Relaxed structures from a DFT study of NO adsorbed on bare RuAl(110)

They can include metastable forms and reference structures, such as a clean host or a free molecule. Learned potentials proposed many of the starting structures, and made any amorphous part.

A slab (Al32NORu32, net moment 1.3 μB), relaxed in r2SCAN+rVV10 with the first 32 atoms held:
66
Lattice="11.9071 0 0 -5.9535 8.4196 0 0 0 23" pbc="T T F"
Al 1.488 0 5
Al 4.465 0 5
Al 7.442 0 5
Al 10.419 0 5
Ru 0 2.105 5
Ru 2.977 2.105 5
Ru 5.954 2.105 5
Ru 8.93 2.105 5
Al -1.488 4.21 5
Al 1.488 4.21 5
Al 4.465 4.21 5
Al 7.442 4.21 5
Ru -2.977 6.315 5
Ru 0 6.315 5
Ru 2.977 6.315 5
Ru 5.954 6.315 5
Ru 0 0 7.105
Ru 2.977 0 7.105
Ru 5.954 0 7.105
Ru 8.93 0 7.105
Al -1.488 2.105 7.105
Al 1.488 2.105 7.105
Al 4.465 2.105 7.105
Al 7.442 2.105 7.105
Ru -2.977 4.21 7.105
Ru 0 4.21 7.105
Ru 2.977 4.21 7.105
Ru 5.954 4.21 7.105
Al -4.465 6.315 7.105
Al -1.488 6.315 7.105
Al 1.488 6.315 7.105
Al 4.465 6.315 7.105
Al 10.417 0.004 9.187
Ru 0 2.099 9.192
Ru 2.977 2.118 9.201
Ru 5.956 2.114 9.2
Ru 8.931 2.1 9.192
Al -1.485 4.208 9.208
Al 1.454 4.217 9.156
Al 4.471 4.204 9.207
Al 7.461 4.207 9.182
Ru -2.967 6.316 9.182
Ru -0.001 6.32 9.19
Ru 2.991 6.301 9.227
Ru 5.938 6.301 9.24
Al -4.46 8.413 9.171
Al -1.484 8.417 9.184
Al 1.485 8.415 9.17
Al 4.476 1.976 11.247
Al -4.456 6.305 11.249
Ru 0.035 0.079 11.267
Ru 8.881 0.078 11.274
Al 1.514 2.122 11.291
Al -1.49 2.152 11.303
Al 7.405 2.161 11.283
Ru 0.046 4.213 11.303
Ru 8.914 4.227 11.293
Al -1.478 6.299 11.297
Al 1.498 6.306 11.28
Ru -2.998 8.39 11.276
Ru 0.035 8.392 11.281
Ru 2.996 4.184 11.362
Ru 5.856 4.154 11.395
Al 4.441 6.508 11.36
N 4.393 4.283 12.675
O 4.919 5.563 12.909

A slab (Al32NORu32, net moment 0.8 μB), relaxed in r2SCAN+rVV10 with the first 32 atoms held:
66
Lattice="11.9071 0 0 -5.9535 8.4196 0 0 0 23" pbc="T T F"
Al 1.488 0 5
Al 4.465 0 5
Al 7.442 0 5
Al 10.419 0 5
Ru 0 2.105 5
Ru 2.977 2.105 5
Ru 5.954 2.105 5
Ru 8.93 2.105 5
Al -1.488 4.21 5
Al 1.488 4.21 5
Al 4.465 4.21 5
Al 7.442 4.21 5
Ru -2.977 6.315 5
Ru 0 6.315 5
Ru 2.977 6.315 5
Ru 5.954 6.315 5
Ru 0 0 7.105
Ru 2.977 0 7.105
Ru 5.954 0 7.105
Ru 8.93 0 7.105
Al -1.488 2.105 7.105
Al 1.488 2.105 7.105
Al 4.465 2.105 7.105
Al 7.442 2.105 7.105
Ru -2.977 4.21 7.105
Ru 0 4.21 7.105
Ru 2.977 4.21 7.105
Ru 5.954 4.21 7.105
Al -4.465 6.315 7.105
Al -1.488 6.315 7.105
Al 1.488 6.315 7.105
Al 4.465 6.315 7.105
Al 10.418 0.006 9.187
Ru 0.001 2.101 9.191
Ru 2.977 2.119 9.201
Ru 5.956 2.114 9.199
Ru 8.931 2.101 9.191
Al -1.485 4.209 9.207
Al 1.453 4.218 9.155
Al 4.471 4.205 9.206
Al 7.461 4.208 9.182
Ru -2.967 6.317 9.182
Ru -0.001 6.321 9.19
Ru 2.992 6.301 9.228
Ru 5.938 6.301 9.24
Al -4.461 8.414 9.171
Al -1.484 8.418 9.183
Al 1.485 8.415 9.17
Al 4.477 1.979 11.248
Ru 0.036 0.078 11.268
Ru 8.88 0.077 11.273
Al -1.489 2.15 11.301
Al 1.515 2.12 11.29
Al 7.405 2.159 11.283
Ru 0.047 4.213 11.301
Ru 8.914 4.225 11.292
Al -4.455 6.306 11.251
Al -1.478 6.298 11.297
Al 1.497 6.308 11.28
Ru -2.995 8.391 11.275
Ru 0.033 8.392 11.281
Ru 2.995 4.182 11.361
Ru 5.858 4.155 11.394
Al 4.442 6.509 11.362
N 4.395 4.282 12.671
O 4.912 5.564 12.911

A slab (Al32NORu32, net moment 1.6 μB), relaxed in r2SCAN+rVV10 with the first 32 atoms held:
66
Lattice="11.9071 0 0 -5.9535 8.4196 0 0 0 23" pbc="T T F"
Al 1.488 0 5
Al 4.465 0 5
Al 7.442 0 5
Al 10.419 0 5
Ru 0 2.105 5
Ru 2.977 2.105 5
Ru 5.954 2.105 5
Ru 8.93 2.105 5
Al -1.488 4.21 5
Al 1.488 4.21 5
Al 4.465 4.21 5
Al 7.442 4.21 5
Ru -2.977 6.315 5
Ru 0 6.315 5
Ru 2.977 6.315 5
Ru 5.954 6.315 5
Ru 0 0 7.105
Ru 2.977 0 7.105
Ru 5.954 0 7.105
Ru 8.93 0 7.105
Al -1.488 2.105 7.105
Al 1.488 2.105 7.105
Al 4.465 2.105 7.105
Al 7.442 2.105 7.105
Ru -2.977 4.21 7.105
Ru 0 4.21 7.105
Ru 2.977 4.21 7.105
Ru 5.954 4.21 7.105
Al -4.465 6.315 7.105
Al -1.488 6.315 7.105
Al 1.488 6.315 7.105
Al 4.465 6.315 7.105
Al 7.448 0.01 9.193
Al 10.408 0.008 9.185
Ru -0.002 2.118 9.229
Ru 2.974 2.12 9.226
Ru 5.959 2.096 9.179
Ru 8.923 2.112 9.18
Al -1.522 4.21 9.159
Al 1.487 4.201 9.162
Al 4.505 4.206 9.162
Al 7.441 4.218 9.212
Ru -2.974 6.316 9.19
Ru 0.018 6.297 9.22
Ru 2.97 6.295 9.215
Ru 5.944 6.322 9.201
Al -4.46 8.413 9.185
Al -1.491 8.415 9.175
Ru 5.918 0.025 11.28
Al 1.506 1.935 11.318
Al 4.467 2.099 11.253
Al 7.471 2.096 11.272
Al 10.378 2.052 11.254
Ru -2.933 4.2 11.306
Ru 0.043 4.195 11.349
Ru 2.937 4.166 11.327
Ru 5.931 4.184 11.296
Al -1.474 6.293 11.3
Al 7.448 6.265 11.299
Al 1.419 6.403 11.347
Ru -2.942 8.356 11.293
Ru 2.982 8.41 11.273
Ru 5.95 8.356 11.278
Al 4.494 6.281 11.396
O 2.932 6.417 12.343
N 1.468 3.652 12.361

A slab (Al32NORu32), relaxed in rev-vdW-DF2 with the first 32 atoms held:
66
Lattice="11.9714 0 0 -5.9857 8.465 0 0 0 23.1242" pbc="T T F"
Al 1.496 0 5.027
Al 4.489 0 5.027
Al 7.482 0 5.027
Al 10.475 0 5.027
Ru 0 2.116 5.027
Ru 2.993 2.116 5.027
Ru 5.986 2.116 5.027
Ru 8.978 2.116 5.027
Al -1.496 4.233 5.027
Al 1.496 4.233 5.027
Al 4.489 4.233 5.027
Al 7.482 4.233 5.027
Ru -2.993 6.349 5.027
Ru 0 6.349 5.027
Ru 2.993 6.349 5.027
Ru 5.986 6.349 5.027
Ru 0 0 7.143
Ru 2.993 0 7.143
Ru 5.986 0 7.143
Ru 8.978 0 7.143
Al -1.496 2.116 7.143
Al 1.496 2.116 7.143
Al 4.489 2.116 7.143
Al 7.482 2.116 7.143
Ru -2.993 4.233 7.143
Ru 0 4.233 7.143
Ru 2.993 4.233 7.143
Ru 5.986 4.233 7.143
Al -4.489 6.349 7.143
Al -1.496 6.349 7.143
Al 1.496 6.349 7.143
Al 4.489 6.349 7.143
Al 1.484 0.001 9.24
Al 4.503 0 9.249
Al 7.469 0 9.25
Al 10.486 0 9.241
Ru 0 2.125 9.234
Ru 2.991 2.108 9.234
Ru 8.98 2.108 9.234
Al -1.507 4.233 9.23
Al 1.507 4.233 9.231
Al 4.479 4.232 9.231
Al 7.493 4.232 9.231
Ru 5.986 6.34 9.234
Ru -2.995 6.357 9.234
Ru 2.995 6.357 9.234
Ru 5.986 2.111 9.263
Ru 0 6.354 9.263
Ru 0 0 11.342
Ru 2.98 0 11.312
Ru 8.991 0 11.312
Ru -2.992 4.232 11.334
Ru 0 4.209 11.311
Ru 2.993 4.232 11.334
Ru 5.986 4.256 11.311
Al -1.506 6.338 11.35
Al 1.501 2.109 11.37
Al 4.48 2.127 11.35
Al 7.491 2.127 11.35
Al 10.472 2.109 11.37
Al 1.506 6.338 11.351
Al -4.485 6.356 11.37
Al 4.486 6.357 11.37
Ru 5.986 0 11.644
N 5.987 0.001 13.411
O 5.988 0 14.581

A slab (Al32NORu32), relaxed in vdW-DF2 with the first 32 atoms held:
66
Lattice="12.2309 0 0 -6.1155 8.6486 0 0 0 23.6256" pbc="T T F"
Al 1.528 0 5.136
Al 4.586 0 5.136
Al 7.644 0 5.136
Al 10.702 0 5.136
Ru 0 2.162 5.136
Ru 3.058 2.162 5.136
Ru 6.116 2.162 5.136
Ru 9.173 2.162 5.136
Al -1.529 4.324 5.136
Al 1.529 4.324 5.136
Al 4.586 4.324 5.136
Al 7.644 4.324 5.136
Ru -3.058 6.487 5.136
Ru 0 6.487 5.136
Ru 3.058 6.487 5.136
Ru 6.116 6.487 5.136
Ru 0 0 7.298
Ru 3.058 0 7.298
Ru 6.116 0 7.298
Ru 9.173 0 7.298
Al -1.528 2.162 7.298
Al 1.529 2.162 7.298
Al 4.586 2.162 7.298
Al 7.644 2.162 7.298
Ru -3.058 4.324 7.298
Ru 0 4.324 7.298
Ru 3.058 4.324 7.298
Ru 6.116 4.324 7.298
Al -4.586 6.487 7.298
Al -1.528 6.487 7.298
Al 1.529 6.487 7.298
Al 4.586 6.487 7.298
Al 1.515 0.001 9.441
Al 4.599 0 9.447
Al 7.631 0 9.448
Al 10.715 0 9.442
Ru 0 2.171 9.429
Ru 3.056 2.154 9.43
Ru 9.175 2.154 9.43
Al -1.54 4.325 9.43
Al 1.54 4.325 9.431
Al 4.576 4.324 9.431
Al 7.656 4.324 9.431
Ru -3.059 6.495 9.43
Ru 3.059 6.495 9.43
Ru 6.116 6.478 9.429
Ru 6.116 2.148 9.466
Ru 0 6.5 9.466
Ru 0 0 11.594
Ru 3.051 0 11.561
Ru 9.18 0 11.561
Al 1.534 2.153 11.612
Al 4.575 2.175 11.589
Al 7.656 2.175 11.589
Al 10.698 2.153 11.612
Ru -3.057 4.324 11.585
Ru 0 4.297 11.562
Ru 3.058 4.324 11.585
Ru 6.116 4.352 11.562
Al -4.581 6.495 11.612
Al -1.54 6.474 11.589
Al 1.54 6.474 11.59
Al 4.582 6.496 11.612
Ru 6.116 0 11.948
N 6.116 0.001 13.747
O 6.118 0 14.928

A slab (Al32NORu32), relaxed in RPBE with the first 32 atoms held:
66
Lattice="12.0857 0 0 -6.0428 8.5458 0 0 0 23.345" pbc="T T F"
Al 1.51 0 5.075
Al 4.532 0 5.075
Al 7.554 0 5.075
Al 10.575 0 5.075
Ru 0 2.137 5.075
Ru 3.022 2.137 5.075
Ru 6.043 2.137 5.075
Ru 9.064 2.137 5.075
Al -1.51 4.273 5.075
Al 1.51 4.273 5.075
Al 4.532 4.273 5.075
Al 7.554 4.273 5.075
Ru -3.022 6.41 5.075
Ru 0 6.41 5.075
Ru 3.022 6.41 5.075
Ru 6.043 6.41 5.075
Ru 0 0 7.212
Ru 3.022 0 7.212
Ru 6.043 0 7.212
Ru 9.064 0 7.212
Al -1.51 2.137 7.212
Al 1.51 2.137 7.212
Al 4.532 2.137 7.212
Al 7.554 2.137 7.212
Ru -3.022 4.273 7.212
Ru 0 4.273 7.212
Ru 3.022 4.273 7.212
Ru 6.043 4.273 7.212
Al -4.532 6.41 7.212
Al -1.51 6.41 7.212
Al 1.51 6.41 7.212
Al 4.532 6.41 7.212
Al 1.497 0.001 9.337
Al 4.546 0 9.344
Al 7.539 0 9.345
Al 10.587 0 9.338
Ru 0 2.146 9.316
Ru 3.021 2.127 9.318
Ru 6.043 2.134 9.345
Ru 9.065 2.127 9.318
Al -1.523 4.272 9.325
Al 1.523 4.272 9.326
Al 4.52 4.274 9.326
Al 7.566 4.274 9.326
Ru -3.022 6.419 9.318
Ru 0 6.412 9.346
Ru 3.022 6.419 9.318
Ru 6.043 6.4 9.316
Ru 3.012 0 11.431
Ru 9.074 0 11.431
Al 4.525 2.145 11.439
Al 7.561 2.145 11.439
Ru 0 4.247 11.428
Ru 6.043 4.298 11.428
Al -1.518 6.401 11.439
Al 1.518 6.401 11.44
Ru 0 0 11.461
Al 1.515 2.128 11.453
Al 10.572 2.128 11.453
Ru -3.021 4.273 11.452
Ru 3.022 4.273 11.452
Al -4.528 6.418 11.453
Al 4.529 6.418 11.453
Ru 6.043 0 11.792
N 6.044 0.001 13.562
O 6.045 0 14.737

A slab (Al32NORu32), relaxed in rev-vdW-DF2 with the first 32 atoms held:
66
Lattice="11.9714 0 0 -5.9857 8.465 0 0 0 23.1242" pbc="T T F"
Al 1.496 0 5.027
Al 4.489 0 5.027
Al 7.482 0 5.027
Al 10.475 0 5.027
Ru 0 2.116 5.027
Ru 2.993 2.116 5.027
Ru 5.986 2.116 5.027
Ru 8.978 2.116 5.027
Al -1.496 4.233 5.027
Al 1.496 4.233 5.027
Al 4.489 4.233 5.027
Al 7.482 4.233 5.027
Ru -2.993 6.349 5.027
Ru 0 6.349 5.027
Ru 2.993 6.349 5.027
Ru 5.986 6.349 5.027
Ru 0 0 7.143
Ru 2.993 0 7.143
Ru 5.986 0 7.143
Ru 8.978 0 7.143
Al -1.496 2.116 7.143
Al 1.496 2.116 7.143
Al 4.489 2.116 7.143
Al 7.482 2.116 7.143
Ru -2.993 4.233 7.143
Ru 0 4.233 7.143
Ru 2.993 4.233 7.143
Ru 5.986 4.233 7.143
Al -4.489 6.349 7.143
Al -1.496 6.349 7.143
Al 1.496 6.349 7.143
Al 4.489 6.349 7.143
Al 4.488 0 9.215
Al 7.493 0.012 9.233
Al 10.454 0.016 9.22
Ru 5.993 2.112 9.222
Ru 8.968 2.132 9.226
Al -1.521 4.238 9.209
Al 1.486 4.231 9.205
Al 4.532 4.233 9.2
Ru -2.992 6.352 9.238
Al -4.484 8.462 9.229
Ru -0.004 2.128 9.272
Ru 2.989 2.136 9.28
Al 7.479 4.248 9.252
Ru 0.018 6.337 9.271
Ru 2.993 6.328 9.28
Ru 5.973 6.363 9.254
Ru 8.984 0.014 11.318
Al 4.52 2.077 11.343
Al 7.495 2.112 11.349
Al 10.438 2.071 11.325
Ru 2.941 4.118 11.348
Ru -2.956 4.219 11.339
Ru 5.95 4.215 11.333
Ru -2.949 8.386 11.324
Ru 5.948 8.361 11.302
Ru -0.023 8.463 11.308
Al 1.479 1.885 11.405
Ru 0.054 4.22 11.396
Al -1.476 6.31 11.395
Al 7.487 6.296 11.397
Al 1.465 6.411 11.437
Al 4.45 6.273 11.524
N 1.491 3.614 12.413
O 2.93 6.646 12.498

A slab (Al32NORu32), relaxed in vdW-DF2 with the first 32 atoms held:
66
Lattice="12.2309 0 0 -6.1155 8.6486 0 0 0 23.6256" pbc="T T F"
Al 1.528 0 5.136
Al 4.586 0 5.136
Al 7.644 0 5.136
Al 10.702 0 5.136
Ru 0 2.162 5.136
Ru 3.058 2.162 5.136
Ru 6.116 2.162 5.136
Ru 9.173 2.162 5.136
Al -1.529 4.324 5.136
Al 1.529 4.324 5.136
Al 4.586 4.324 5.136
Al 7.644 4.324 5.136
Ru -3.058 6.487 5.136
Ru 0 6.487 5.136
Ru 3.058 6.487 5.136
Ru 6.116 6.487 5.136
Ru 0 0 7.298
Ru 3.058 0 7.298
Ru 6.116 0 7.298
Ru 9.173 0 7.298
Al -1.528 2.162 7.298
Al 1.529 2.162 7.298
Al 4.586 2.162 7.298
Al 7.644 2.162 7.298
Ru -3.058 4.324 7.298
Ru 0 4.324 7.298
Ru 3.058 4.324 7.298
Ru 6.116 4.324 7.298
Al -4.586 6.487 7.298
Al -1.528 6.487 7.298
Al 1.529 6.487 7.298
Al 4.586 6.487 7.298
Al 4.586 0 9.413
Al 7.657 0.017 9.431
Al 10.67 0.022 9.417
Ru 6.123 2.16 9.415
Ru 9.159 2.188 9.416
Al -1.551 4.332 9.405
Al 1.517 4.324 9.397
Al 4.633 4.326 9.393
Ru -3.055 6.49 9.432
Ru 6.099 6.504 9.449
Al -4.58 8.644 9.428
Ru -0.004 2.175 9.477
Ru 3.052 2.18 9.485
Al 7.638 4.347 9.454
Ru 0.024 6.473 9.473
Ru 3.058 6.463 9.484
Ru 6.052 8.504 11.546
Ru 6.094 0.003 11.557
Ru 9.164 0.065 11.566
Al 4.634 2.12 11.582
Al 10.661 2.116 11.555
Al 7.647 2.183 11.588
Ru 2.994 4.153 11.593
Ru -3.01 4.319 11.586
Ru 6.064 4.325 11.584
Al 7.657 6.431 11.645
Al -1.502 6.454 11.644
Ru -3.006 8.56 11.575
Al 1.482 1.86 11.681
Ru 0.052 4.332 11.651
Al 1.485 6.567 11.707
Al 4.503 6.389 11.832
N 1.504 3.594 12.643
O 2.963 6.779 12.751

A slab (Al32NORu32), relaxed in RPBE with the first 32 atoms held:
66
Lattice="12.0857 0 0 -6.0428 8.5458 0 0 0 23.345" pbc="T T F"
Al 1.51 0 5.075
Al 4.532 0 5.075
Al 7.554 0 5.075
Al 10.575 0 5.075
Ru 0 2.137 5.075
Ru 3.022 2.137 5.075
Ru 6.043 2.137 5.075
Ru 9.064 2.137 5.075
Al -1.51 4.273 5.075
Al 1.51 4.273 5.075
Al 4.532 4.273 5.075
Al 7.554 4.273 5.075
Ru -3.022 6.41 5.075
Ru 0 6.41 5.075
Ru 3.022 6.41 5.075
Ru 6.043 6.41 5.075
Ru 0 0 7.212
Ru 3.022 0 7.212
Ru 6.043 0 7.212
Ru 9.064 0 7.212
Al -1.51 2.137 7.212
Al 1.51 2.137 7.212
Al 4.532 2.137 7.212
Al 7.554 2.137 7.212
Ru -3.022 4.273 7.212
Ru 0 4.273 7.212
Ru 3.022 4.273 7.212
Ru 6.043 4.273 7.212
Al -4.532 6.41 7.212
Al -1.51 6.41 7.212
Al 1.51 6.41 7.212
Al 4.532 6.41 7.212
Al 7.566 0.017 9.327
Al 10.553 0.019 9.315
Ru 6.049 2.133 9.304
Ru 9.054 2.156 9.306
Al -1.534 4.28 9.304
Al 1.502 4.271 9.298
Al 4.573 4.273 9.294
Al 7.548 4.29 9.347
Ru -3.019 6.413 9.322
Ru 6.026 6.425 9.34
Al -4.527 8.538 9.323
Al -1.511 8.544 9.312
Ru -0.002 2.147 9.352
Ru 3.017 2.151 9.361
Ru 0.022 6.399 9.358
Ru 3.021 6.392 9.362
Ru 6.023 0 11.425
Ru 9.068 0.028 11.436
Al 4.566 2.097 11.426
Al 7.564 2.141 11.43
Al 10.539 2.101 11.408
Ru 6.005 8.446 11.418
Ru -2.979 8.468 11.445
Al 1.49 1.911 11.482
Ru 2.96 4.137 11.475
Ru -2.986 4.264 11.457
Ru 0.066 4.253 11.52
Ru 6.002 4.26 11.452
Al -1.487 6.37 11.476
Al 7.556 6.36 11.476
Al 1.502 6.475 11.526
Al 4.47 6.337 11.605
N 1.504 3.656 12.546
O 2.961 6.737 12.63
